Relaxed structures from a DFT study of these cases:
- a Se vacancy with added 2 F near the interface of amorphous HfO2 on monolayer WSe2
- a Se vacancy near the interface of amorphous HfO2 on monolayer WSe2

They can include metastable forms and reference structures, such as a clean host or a free molecule. Learned potentials proposed many of the starting structures, and made any amorphous part.

A periodic cell (F2H8Hf50O104Se31W16, charge -2), relaxed in r2SCAN+rVV10:
211
Lattice="13.1978 0 0 0 11.4296 0 0 0 20.1295" pbc="T T T"
Se 8.719 0.663 1.345
Se 5.28 0.641 1.391
Se 6.998 9.216 1.421
Se 1.972 0.638 1.542
Se 11.951 0.669 1.504
Se 0.367 3.523 1.524
Se 6.904 3.479 1.463
Se 10.314 3.515 1.474
Se 5.252 6.361 1.505
Se 8.601 6.355 1.468
Se 11.937 6.353 1.53
Se 0.365 9.217 1.539
Se 10.301 9.21 1.491
Se 3.656 3.465 1.564
Se 1.994 6.388 1.569
Se 3.599 9.291 1.553
W 7.022 11.201 2.925
W 8.634 2.522 3.067
W 6.938 5.394 3.124
W 10.256 5.409 3.15
W 5.309 8.326 3.114
W 8.611 8.275 3.115
W 10.272 11.142 3.118
W 5.302 2.407 3.153
W 1.981 2.543 3.208
W 11.913 2.561 3.182
W 0.35 5.408 3.216
W 3.635 5.415 3.192
W 2.005 8.301 3.231
W 11.914 8.259 3.189
W 0.335 11.119 3.215
W 3.673 11.216 3.178
F 4.783 0.869 4.594
Se 8.552 0.648 4.728
Se 6.942 9.384 4.711
Se 6.967 3.418 4.752
Se 3.681 3.467 4.827
Se 10.21 3.495 4.799
Se 5.321 6.406 4.77
Se 8.573 6.368 4.786
Se 10.229 9.238 4.808
Se 3.721 9.301 4.843
Se 1.99 0.643 4.869
Se 11.861 0.656 4.851
Se 0.338 3.506 4.881
Se 1.999 6.372 4.872
Se 11.873 6.356 4.864
Se 0.338 9.22 4.89
F 6.339 0.623 6.441
H 5.857 6.651 7.028
H 2.907 5.786 7.061
O 5.463 3.425 7.29
H 8.503 7.091 7.301
H 0.393 0.357 7.516
O 3.552 6.105 7.707
O 0.153 10.863 7.71
O 0.967 2.086 7.771
O 10.997 2.517 7.839
O 6.167 6.317 7.885
Hf 6 1.646 8.021
O 8.429 7.751 8.004
O 2.839 9.38 8.197
O 4.028 0.939 8.294
O 13.112 5.044 8.501
O 8.028 1.375 8.582
Hf 12.718 3.162 8.626
O 1.057 7.676 8.551
Hf 5.045 4.682 8.727
O 11.958 8.651 8.926
Hf 2.428 1.894 9.079
O 3.193 3.792 9.139
O 10.703 6.398 9.057
Hf 3.009 7.515 9.11
Hf 0.682 9.661 9.111
O 6.021 11.188 9.145
Hf 10.035 8.266 9.332
O 5.02 8.52 9.349
Hf 4.073 10.492 9.309
Hf 9.956 2.023 9.369
Hf 6.846 7.502 9.472
O 8.808 3.752 9.638
Hf 12.759 6.694 9.571
O 9.918 11.218 9.748
O 5.838 2.987 9.755
O 2.105 11.395 9.802
O 8.142 9.208 9.887
Hf 7.84 11.247 9.941
O 0.877 2.939 10.238
O 6.514 5.561 10.19
O 4.058 6.016 10.238
O 11.821 1.343 10.257
O 11.331 3.647 10.351
Hf 9.942 5.185 10.631
O 1.629 6.243 10.611
O 2.276 9.035 10.627
O 8.83 7.036 10.757
O 13.089 10.57 10.935
Hf 7.317 3.286 11.024
Hf 2.402 4.381 10.983
O 3.194 2.081 11.125
O 8.416 1.434 11.185
O 13.136 8.028 11.209
O 10.521 8.982 11.244
Hf 11.206 11.115 11.344
O 11.605 6.065 11.422
O 4.248 10.748 11.395
O 6.403 7.858 11.599
O 7.072 10.488 11.739
Hf 12.671 2.662 11.803
Hf 1.737 10.991 11.841
Hf 5.256 6.066 11.886
Hf 1.737 7.742 12.139
Hf 8.461 8.746 12.087
O 8.905 4.333 12.157
O 6.295 1.904 12.34
Hf 4.392 1.285 12.444
O 0.911 4.241 12.387
O 3.797 4.653 12.389
O 6.378 4.452 12.501
O 3.831 7.797 12.476
Hf 5.291 9.37 12.616
O 0.774 1.236 12.657
O 11.266 1.263 12.711
Hf 11.714 7.658 12.667
O 9.381 10.655 12.901
Hf 7.649 0.519 13.161
O 1.387 9.492 13.169
O 11.803 3.717 13.344
O 2.96 0.161 13.391
O 9.76 8.051 13.53
O 0.451 7.113 13.624
O 5.606 11.29 13.648
O 7.172 8.929 13.736
O 11.932 9.525 13.695
O 8.566 2.245 13.848
Hf 7.854 4.22 13.933
O 3.684 2.472 14.002
Hf 0.059 5.048 14.125
O 7.992 6.223 14.104
O 5.242 6.294 14.063
Hf 10.55 2.4 14.239
O 11.456 6.196 14.168
Hf 4.263 4.358 14.428
Hf 1.866 1.518 14.471
O 2.659 5.603 14.562
O 4.813 8.992 14.631
O 0.686 3.118 14.832
Hf 10.245 10.003 14.786
O 6.222 3.862 15.062
Hf 6.646 7.527 15.099
Hf 0.346 9.354 15.088
O 7.701 11.369 15.149
O 10.324 0.614 15.232
O 9.615 4.262 15.153
Hf 9.762 6.481 15.168
Hf 3.506 7.292 15.236
O 1.183 11.237 15.446
Hf 5.621 10.726 15.584
O 2.132 8.643 15.772
O 10.159 8.327 15.972
O 11.497 2.594 16.097
O 13.162 5.163 16.144
O 11.925 10.23 16.102
O 5.186 7.096 16.405
O 2.27 2.075 16.481
O 4.199 3.99 16.53
O 7.947 6.816 16.453
O 6.675 9.332 16.599
O 6.046 1.137 16.662
O 13.006 7.935 16.726
O 3.989 11.073 16.802
O 8.109 2.863 16.875
Hf 0.231 3.204 16.894
Hf 8.268 0.781 16.98
O 2.94 6.56 17.044
Hf 11.393 0.569 17.107
Hf 6.17 3.379 17.058
O 10.211 5.834 17.107
O 9.575 10.623 17.127
Hf 10.088 3.727 17.255
Hf 1.931 0.128 17.4
O 0.068 1.175 17.596
Hf 1.693 7.989 17.811
Hf 10.716 8.939 17.831
Hf 12.386 6.131 17.863
O 9.955 1.676 17.97
O 6.432 5.116 18.041
Hf 3.188 3.112 18.091
O 11.897 4.102 18.151
Hf 4.713 6.446 18.217
Hf 8.135 6.406 18.341
O 1.373 9.931 18.296
O 1.391 3.756 18.375
Hf 5.049 0.504 18.451
O 7.276 0.042 18.563
O 5.196 2.587 18.649
O 8.844 8.362 18.607
Hf 7.039 9.41 18.578
O 11.657 10.582 18.73
O 3.085 1.122 18.781
O 8.984 4.551 18.91
O 0.808 6.597 18.859
O 6.434 7.47 18.881
O 11.326 7.454 18.894
O 3.599 8.053 18.91
H 12.583 10.459 19.003
O 3.579 4.969 19.128
H 4.102 8.891 19.127
O 5.205 10.052 19.099
H 2.66 5.29 19.233
H 8.474 3.968 19.49

A periodic cell (F2H8Hf50O104Se31W16, charge -1, net moment 1 μB), relaxed in r2SCAN+rVV10:
211
Lattice="13.1978 0 0 0 11.4296 0 0 0 20.1295" pbc="T T T"
Se 6.982 3.422 1.377
Se 1.947 0.488 1.544
Se 8.6 0.495 1.482
Se 5.251 0.585 1.47
Se 0.322 3.366 1.547
Se 3.531 3.39 1.458
Se 10.275 3.366 1.509
Se 1.947 6.25 1.549
Se 5.232 6.246 1.485
Se 11.902 6.23 1.539
Se 8.611 6.287 1.477
Se 3.563 9.12 1.521
Se 6.968 9.133 1.484
Se 10.266 9.108 1.534
Se 11.901 0.524 1.558
Se 0.319 9.095 1.561
W 5.284 2.56 3.002
W 8.569 2.423 3.118
W 6.947 5.292 3.094
W 5.271 8.184 3.119
W 6.898 11.012 3.117
W 1.987 2.397 3.203
W 11.877 2.42 3.219
W 0.321 5.274 3.214
W 3.595 5.261 3.161
W 10.232 5.284 3.165
W 1.975 8.143 3.222
W 11.879 8.129 3.217
W 8.586 8.167 3.169
W 0.333 10.992 3.247
W 3.641 10.984 3.154
W 10.233 11.007 3.197
F 5.246 0.16 4.343
Se 6.909 3.366 4.738
Se 5.287 6.246 4.746
Se 8.529 0.534 4.8
Se 3.687 3.316 4.814
Se 10.182 3.377 4.832
Se 8.554 6.233 4.801
Se 3.663 9.108 4.848
Se 6.906 9.139 4.806
Se 2.05 0.504 4.882
Se 11.863 0.525 4.899
Se 0.336 3.368 4.878
Se 1.98 6.215 4.862
Se 11.855 6.215 4.879
Se 0.326 9.079 4.904
Se 10.215 9.101 4.869
F 6.275 0.86 6.349
H 5.792 6.717 7.034
H 2.812 5.747 7.184
O 5.451 3.491 7.287
H 8.509 7.063 7.33
H 0.393 0.39 7.527
O 3.527 6.142 7.701
O 0.154 10.89 7.692
O 0.96 2.122 7.778
O 11.007 2.536 7.847
O 6.128 6.377 7.875
Hf 5.991 1.713 8.044
O 8.426 7.759 7.997
O 2.839 9.424 8.188
O 4.026 0.991 8.298
O 13.118 5.089 8.483
O 8.022 1.41 8.57
Hf 12.717 3.212 8.637
O 1.056 7.717 8.553
Hf 5.026 4.736 8.731
O 11.955 8.685 8.92
O 10.702 6.431 9.048
Hf 2.421 1.936 9.087
O 3.178 3.839 9.144
Hf 3.008 7.564 9.116
Hf 0.673 9.7 9.112
O 6.028 11.211 9.087
Hf 10.03 8.298 9.326
O 5.011 8.562 9.345
Hf 4.075 10.534 9.299
Hf 9.956 2.051 9.378
Hf 6.837 7.538 9.468
O 8.808 3.784 9.63
Hf 12.757 6.732 9.57
O 2.098 0.004 9.796
O 5.827 3.033 9.753
O 9.912 11.244 9.75
O 8.135 9.236 9.864
Hf 7.838 11.274 9.924
O 0.865 2.974 10.248
O 6.508 5.597 10.176
O 4.051 6.063 10.245
O 11.789 1.377 10.304
O 11.337 3.688 10.347
Hf 9.941 5.221 10.623
O 1.62 6.281 10.619
O 2.272 9.076 10.624
O 8.822 7.068 10.75
O 13.083 10.613 10.935
Hf 7.32 3.322 11.018
Hf 2.392 4.418 10.997
O 3.184 2.116 11.128
O 8.418 1.467 11.172
O 13.129 8.07 11.207
O 10.511 9.01 11.236
O 11.601 6.103 11.415
O 4.258 10.79 11.38
Hf 11.193 11.136 11.368
O 6.394 7.891 11.587
O 7.075 10.52 11.721
Hf 12.663 2.693 11.823
Hf 1.73 11.043 11.833
Hf 5.253 6.096 11.885
O 8.908 4.36 12.148
Hf 1.727 7.783 12.136
Hf 8.456 8.771 12.078
O 6.296 1.936 12.324
Hf 4.395 1.32 12.438
O 0.905 4.279 12.4
O 3.798 4.683 12.393
O 6.382 4.485 12.495
O 3.821 7.834 12.476
Hf 5.282 9.399 12.607
O 0.778 1.28 12.67
Hf 11.707 7.691 12.666
O 11.278 1.273 12.765
O 9.384 10.691 12.895
Hf 7.652 0.551 13.142
O 1.374 9.543 13.167
O 2.963 0.195 13.384
O 11.81 3.743 13.371
O 9.752 8.075 13.517
O 0.452 7.155 13.63
O 5.612 11.323 13.636
O 7.156 8.955 13.72
O 11.912 9.572 13.67
O 8.564 2.273 13.841
Hf 7.862 4.249 13.925
O 3.696 2.501 14.004
Hf 0.068 5.086 14.145
O 5.238 6.323 14.055
O 7.998 6.251 14.09
O 11.463 6.227 14.169
Hf 10.547 2.429 14.261
Hf 4.272 4.386 14.434
Hf 1.883 1.554 14.477
O 2.663 5.625 14.574
O 4.798 9.024 14.628
Hf 10.228 10.059 14.79
O 0.716 3.164 14.855
O 6.235 3.897 15.063
Hf 6.65 7.545 15.082
Hf 0.34 9.422 15.053
O 7.724 11.35 15.127
O 9.621 4.29 15.155
Hf 9.767 6.514 15.16
Hf 3.499 7.318 15.239
O 10.229 0.676 15.316
O 1.215 11.263 15.451
Hf 5.643 10.742 15.562
O 2.068 8.627 15.776
O 10.159 8.372 15.946
O 11.931 10.322 16.043
O 11.522 2.614 16.108
O 13.168 5.21 16.173
O 7.955 6.835 16.437
O 5.192 7.114 16.391
O 2.296 2.092 16.495
O 4.22 4 16.537
O 6.076 1.151 16.633
O 6.697 9.336 16.573
O 12.895 8.03 16.825
O 4.019 11.082 16.805
Hf 8.321 0.795 16.936
O 8.138 2.876 16.869
Hf 0.253 3.237 16.909
Hf 11.411 0.594 17.149
Hf 6.196 3.395 17.054
O 10.222 5.865 17.109
O 2.948 6.594 17.052
O 9.618 10.62 17.186
Hf 10.105 3.745 17.26
Hf 1.955 0.156 17.412
O 0.095 1.203 17.613
Hf 1.693 8.02 17.819
Hf 10.825 8.923 17.794
Hf 12.383 6.14 17.915
O 9.977 1.708 18
O 6.455 5.135 18.036
Hf 3.22 3.123 18.102
O 11.909 4.116 18.176
Hf 4.744 6.479 18.207
Hf 8.174 6.427 18.319
O 1.396 9.961 18.323
Hf 5.093 0.502 18.421
O 1.423 3.774 18.391
O 7.311 0.057 18.527
Hf 7.109 9.427 18.524
O 8.887 8.361 18.593
O 5.235 2.584 18.652
O 11.749 10.563 18.714
O 3.125 1.127 18.795
O 9.014 4.571 18.917
O 0.826 6.625 18.874
O 6.468 7.497 18.883
O 3.624 8.101 18.878
H 12.691 10.439 18.935
O 11.313 7.447 18.953
O 3.614 4.997 19.116
H 4.144 8.932 19.089
O 5.272 10.067 19.113
H 2.689 5.31 19.195
H 8.479 3.979 19.466

A periodic cell (F2H8Hf50O104Se31W16, charge +1, net moment 1 μB), relaxed in r2SCAN+rVV10:
211
Lattice="13.1978 0 0 0 11.4296 0 0 0 20.1295" pbc="T T T"
Se 5.267 0.606 1.43
Se 1.952 0.555 1.529
Se 8.617 0.562 1.47
Se 3.618 3.426 1.527
Se 6.917 3.448 1.466
Se 10.272 3.43 1.526
Se 5.246 6.304 1.536
Se 8.592 6.323 1.522
Se 3.583 9.179 1.53
Se 6.978 9.183 1.5
Se 10.266 9.15 1.548
Se 11.908 0.573 1.554
Se 0.339 3.43 1.555
Se 1.986 6.3 1.573
Se 11.906 6.278 1.559
Se 0.331 9.141 1.57
W 5.286 2.481 3.122
W 8.573 2.471 3.14
W 5.284 8.269 3.149
W 3.64 11.072 3.134
W 6.926 11.096 3.1
W 1.999 2.456 3.211
W 11.888 2.461 3.222
W 0.354 5.343 3.228
W 3.622 5.307 3.213
W 6.931 5.335 3.157
W 10.226 5.344 3.191
W 1.985 8.21 3.238
W 8.59 8.226 3.195
W 11.888 8.17 3.227
W 0.352 11.053 3.245
W 10.234 11.069 3.198
F 5.251 0.587 4.227
Se 8.545 0.585 4.813
Se 6.923 3.407 4.797
Se 10.197 3.425 4.846
Se 5.288 6.327 4.792
Se 8.56 6.295 4.835
Se 6.912 9.245 4.824
Se 2.051 0.563 4.885
Se 11.876 0.574 4.899
Se 0.347 3.422 4.88
Se 3.68 3.37 4.867
Se 1.995 6.29 4.891
Se 11.87 6.267 4.896
Se 0.335 9.142 4.91
Se 3.677 9.219 4.858
Se 10.229 9.161 4.877
F 6.261 0.834 6.329
H 5.691 6.791 7.089
O 5.451 3.488 7.26
H 2.706 5.606 7.415
H 8.516 7.002 7.382
H 0.395 0.39 7.54
O 0.167 10.878 7.645
O 3.489 6.107 7.682
O 0.953 2.133 7.757
O 11.008 2.532 7.832
O 6.088 6.393 7.872
Hf 5.988 1.705 8.044
O 8.419 7.742 7.995
O 2.858 9.415 8.152
O 4.016 0.994 8.272
O 13.12 5.097 8.446
O 8.02 1.4 8.542
O 1.052 7.723 8.539
Hf 12.709 3.223 8.638
Hf 5.021 4.732 8.73
O 11.948 8.689 8.906
O 10.697 6.434 9.036
Hf 2.413 1.936 9.077
O 3.172 3.84 9.133
Hf 3.008 7.569 9.111
Hf 0.66 9.699 9.104
O 6.019 11.216 9.077
Hf 10.023 8.302 9.33
O 5.007 8.562 9.339
Hf 4.068 10.533 9.286
Hf 9.951 2.048 9.372
Hf 6.832 7.536 9.477
O 8.808 3.782 9.617
Hf 12.751 6.734 9.559
O 5.824 3.021 9.729
O 9.909 11.238 9.746
O 2.088 -0.001 9.767
O 8.126 9.234 9.853
Hf 7.836 11.271 9.916
O 0.859 2.978 10.241
O 6.508 5.582 10.163
O 4.051 6.056 10.233
O 11.772 1.383 10.312
O 11.342 3.699 10.333
Hf 9.936 5.223 10.615
O 1.617 6.282 10.605
O 2.274 9.072 10.593
O 8.817 7.068 10.748
O 13.084 10.623 10.921
Hf 7.315 3.33 11.007
Hf 2.38 4.421 10.996
O 3.172 2.099 11.114
O 8.416 1.472 11.153
O 13.125 8.076 11.192
O 10.506 9.008 11.234
O 11.597 6.109 11.405
O 4.242 10.793 11.369
Hf 11.191 11.135 11.373
O 6.388 7.886 11.581
O 7.074 10.519 11.712
Hf 12.653 2.702 11.826
Hf 1.735 11.071 11.814
Hf 5.244 6.093 11.88
O 8.903 4.355 12.137
Hf 1.72 7.791 12.118
Hf 8.451 8.772 12.079
O 6.299 1.942 12.31
Hf 4.396 1.327 12.43
O 0.898 4.289 12.402
O 3.786 4.684 12.391
O 6.377 4.488 12.49
O 3.812 7.833 12.456
Hf 5.268 9.399 12.59
O 0.778 1.294 12.665
Hf 11.703 7.692 12.659
O 11.28 1.271 12.776
O 9.381 10.693 12.893
Hf 7.653 0.555 13.131
O 1.379 9.564 13.147
O 2.963 0.207 13.377
O 11.812 3.744 13.383
O 9.75 8.082 13.523
O 0.452 7.173 13.627
O 11.909 9.586 13.645
O 5.61 11.327 13.616
O 7.14 8.955 13.714
O 8.566 2.272 13.842
Hf 7.862 4.25 13.916
O 3.698 2.51 14
O 5.224 6.325 14.048
O 7.999 6.252 14.083
Hf 0.072 5.094 14.159
O 11.465 6.233 14.171
Hf 10.547 2.426 14.268
Hf 4.268 4.395 14.431
Hf 1.886 1.568 14.468
O 2.652 5.629 14.584
O 4.776 9.027 14.615
Hf 10.234 10.054 14.783
O 0.721 3.179 14.872
Hf 0.353 9.453 15.008
O 6.235 3.901 15.061
Hf 6.636 7.538 15.062
O 7.718 11.341 15.12
O 9.618 4.291 15.164
Hf 9.766 6.516 15.159
Hf 3.477 7.326 15.244
O 10.207 0.676 15.339
O 1.226 11.27 15.442
Hf 5.641 10.741 15.534
O 2.026 8.616 15.794
O 10.159 8.373 15.951
O 11.944 10.327 16.024
O 11.523 2.61 16.12
O 13.155 5.218 16.198
O 7.943 6.842 16.427
O 5.176 7.118 16.386
O 2.306 2.087 16.495
O 4.221 4.022 16.544
O 6.075 1.155 16.616
O 6.68 9.329 16.557
O 4.023 11.071 16.8
Hf 8.335 0.786 16.921
O 8.141 2.871 16.89
Hf 0.246 3.242 16.919
O 12.848 8.024 16.908
Hf 6.197 3.386 17.041
O 10.204 5.869 17.13
O 2.932 6.603 17.07
Hf 11.414 0.583 17.157
O 9.632 10.608 17.215
Hf 10.104 3.738 17.264
Hf 1.954 0.152 17.406
O 0.102 1.196 17.616
Hf 1.667 8.016 17.841
Hf 10.842 8.903 17.799
O 9.984 1.702 18.014
O 6.455 5.126 18.042
Hf 12.367 6.136 17.953
Hf 3.221 3.115 18.085
O 11.9 4.109 18.202
Hf 4.737 6.464 18.192
Hf 8.174 6.422 18.295
Hf 5.096 0.494 18.387
O 1.425 3.755 18.413
O 1.405 9.963 18.352
O 7.31 0.044 18.511
Hf 7.103 9.414 18.486
O 8.874 8.353 18.612
O 5.235 2.573 18.652
O 11.783 10.54 18.718
O 3.128 1.119 18.799
O 9.002 4.565 18.944
O 0.817 6.62 18.927
O 6.455 7.49 18.895
O 3.616 8.074 18.931
H 12.74 10.407 18.875
O 11.282 7.429 19.01
O 3.611 4.987 19.147
H 4.141 8.907 19.103
H 2.682 5.298 19.18
O 5.282 10.076 19.151
H 8.4 3.952 19.386

A periodic cell (F2H8Hf50O104Se31W16, charge -3, net moment 1 μB), relaxed in r2SCAN+rVV10:
211
Lattice="13.1978 0 0 0 11.4296 0 0 0 20.1295" pbc="T T T"
Se 5.302 0.679 1.256
Se 8.677 0.704 1.361
Se 8.58 6.398 1.448
Se 6.969 9.253 1.415
Se 11.929 0.714 1.511
Se 6.825 3.52 1.501
Se 10.276 3.547 1.486
Se 0.345 3.553 1.541
Se 5.215 6.418 1.503
Se 11.907 6.382 1.539
Se 0.328 9.25 1.546
Se 10.273 9.253 1.49
Se 1.976 0.662 1.594
Se 3.638 3.504 1.6
Se 1.963 6.418 1.566
Se 3.55 9.389 1.601
W 6.945 11.236 2.923
W 8.586 2.568 3.075
W 6.917 5.489 3.124
W 8.588 8.313 3.11
W 5.28 8.373 3.108
W 10.246 11.181 3.122
W 5.221 2.302 3.163
W 1.949 2.587 3.235
W 11.881 2.599 3.197
W 0.329 5.441 3.228
W 10.214 5.446 3.153
W 3.611 5.491 3.202
W 1.94 8.312 3.24
W 11.876 8.294 3.193
W 0.281 11.134 3.226
W 3.814 11.375 3.185
Se 8.509 0.685 4.715
Se 6.884 3.467 4.721
Se 6.912 9.412 4.707
F 4.77 0.972 4.798
Se 3.652 3.532 4.84
Se 10.164 3.534 4.805
Se 8.552 6.419 4.798
Se 5.296 6.476 4.777
Se 10.193 9.278 4.81
Se 3.689 9.391 4.816
Se 1.986 0.66 4.864
Se 11.829 0.695 4.867
Se 0.305 3.542 4.901
Se 1.971 6.406 4.899
Se 11.836 6.388 4.864
Se 0.295 9.246 4.898
F 6.397 0.486 6.534
H 2.992 5.828 6.984
H 5.895 6.636 7.02
O 5.481 3.403 7.302
H 8.518 7.115 7.292
H 0.415 0.331 7.49
O 3.571 6.092 7.716
O 0.163 10.851 7.722
O 0.984 2.068 7.77
O 10.99 2.53 7.831
O 6.193 6.309 7.885
Hf 6.011 1.625 8.02
O 8.447 7.754 8.018
O 2.848 9.366 8.205
O 4.041 0.92 8.294
O 13.118 5.02 8.525
O 8.039 1.378 8.601
Hf 12.729 3.131 8.615
O 1.067 7.66 8.552
Hf 5.066 4.673 8.723
O 11.97 8.642 8.934
Hf 2.445 1.883 9.074
O 3.218 3.776 9.139
O 10.717 6.386 9.074
Hf 3.02 7.498 9.104
Hf 0.699 9.647 9.113
O 6.023 11.199 9.203
Hf 10.052 8.253 9.345
Hf 4.08 10.482 9.32
Hf 9.968 2.03 9.366
O 5.038 8.514 9.353
Hf 6.86 7.5 9.474
Hf 12.775 6.678 9.577
O 8.817 3.755 9.653
O 9.933 11.233 9.744
O 5.852 2.98 9.765
O 2.122 11.385 9.808
O 8.164 9.209 9.903
Hf 7.853 11.249 9.958
O 11.878 1.341 10.19
O 0.903 2.938 10.228
O 6.528 5.565 10.191
O 4.071 6.003 10.239
O 11.334 3.631 10.357
O 1.644 6.23 10.61
O 2.292 9.022 10.629
Hf 9.957 5.178 10.652
O 8.855 7.034 10.778
O 13.108 10.557 10.936
Hf 7.327 3.28 11.032
Hf 2.426 4.371 10.976
O 3.212 2.071 11.127
O 8.417 1.43 11.203
O 13.153 8.017 11.212
O 10.543 8.99 11.255
Hf 11.234 11.13 11.309
O 11.627 6.05 11.435
O 4.248 10.735 11.409
O 6.422 7.855 11.607
Hf 12.697 2.663 11.781
O 7.082 10.484 11.754
Hf 5.272 6.064 11.889
Hf 1.758 10.971 11.85
Hf 1.756 7.728 12.14
Hf 8.481 8.753 12.1
O 8.927 4.317 12.179
O 6.305 1.913 12.373
O 0.937 4.224 12.383
O 3.821 4.641 12.387
Hf 4.402 1.282 12.457
O 6.407 4.463 12.5
O 3.852 7.787 12.479
O 11.252 1.3 12.624
Hf 5.31 9.366 12.623
O 0.776 1.218 12.65
Hf 11.735 7.652 12.676
O 9.387 10.644 12.918
Hf 7.66 0.516 13.179
O 1.412 9.471 13.172
O 11.818 3.721 13.323
O 2.968 0.157 13.4
O 9.779 8.051 13.549
O 0.465 7.09 13.612
O 7.197 8.926 13.749
O 11.97 9.491 13.737
O 5.61 11.283 13.655
O 8.596 2.234 13.874
Hf 7.864 4.208 13.948
O 3.681 2.468 14.007
Hf 0.071 5.037 14.116
O 8.001 6.212 14.128
O 5.255 6.286 14.072
Hf 10.581 2.396 14.214
O 11.465 6.191 14.179
Hf 4.256 4.356 14.429
Hf 1.859 1.505 14.474
O 2.659 5.608 14.545
O 4.837 8.987 14.63
O 0.671 3.095 14.82
Hf 10.273 9.966 14.796
O 10.534 0.564 15.104
O 6.214 3.844 15.055
Hf 6.655 7.529 15.113
Hf 0.37 9.315 15.123
O 9.624 4.262 15.164
Hf 9.771 6.472 15.187
Hf 3.524 7.294 15.231
O 7.686 11.423 15.167
O 1.165 11.237 15.445
Hf 5.608 10.734 15.598
O 2.206 8.681 15.771
O 10.172 8.3 16.012
O 11.483 2.599 16.093
O 13.166 5.131 16.126
O 11.949 10.143 16.194
O 5.191 7.106 16.417
O 2.256 2.076 16.479
O 4.185 3.998 16.53
O 7.946 6.823 16.476
O 13.135 7.831 16.626
O 6.666 9.344 16.608
O 6.028 1.139 16.696
O 3.97 11.088 16.788
O 8.086 2.869 16.882
Hf 0.22 3.192 16.892
Hf 11.399 0.563 17.049
Hf 8.224 0.787 17.025
O 2.947 6.539 17.026
O 9.557 10.653 16.979
Hf 6.148 3.375 17.057
O 10.199 5.829 17.131
Hf 10.08 3.723 17.258
Hf 1.919 0.113 17.397
O 0.053 1.162 17.589
Hf 12.397 6.143 17.818
Hf 1.709 7.964 17.807
O 9.941 1.655 17.924
Hf 10.613 8.988 17.878
O 6.424 5.111 18.036
Hf 3.165 3.11 18.094
O 11.891 4.108 18.135
Hf 4.696 6.422 18.22
O 1.371 9.905 18.261
O 1.368 3.746 18.377
Hf 8.11 6.391 18.364
Hf 5.02 0.515 18.48
O 7.264 0.015 18.593
O 5.167 2.601 18.646
O 8.799 8.379 18.631
Hf 6.963 9.392 18.609
O 3.061 1.121 18.78
O 0.801 6.577 18.844
O 11.389 7.526 18.829
O 11.493 10.664 18.763
O 8.964 4.538 18.915
O 6.408 7.447 18.898
O 3.582 8.006 18.94
O 3.56 4.957 19.132
O 5.139 10.037 19.063
H 4.059 8.849 19.176
H 12.359 10.572 19.186
H 2.649 5.282 19.281
H 8.468 3.965 19.519
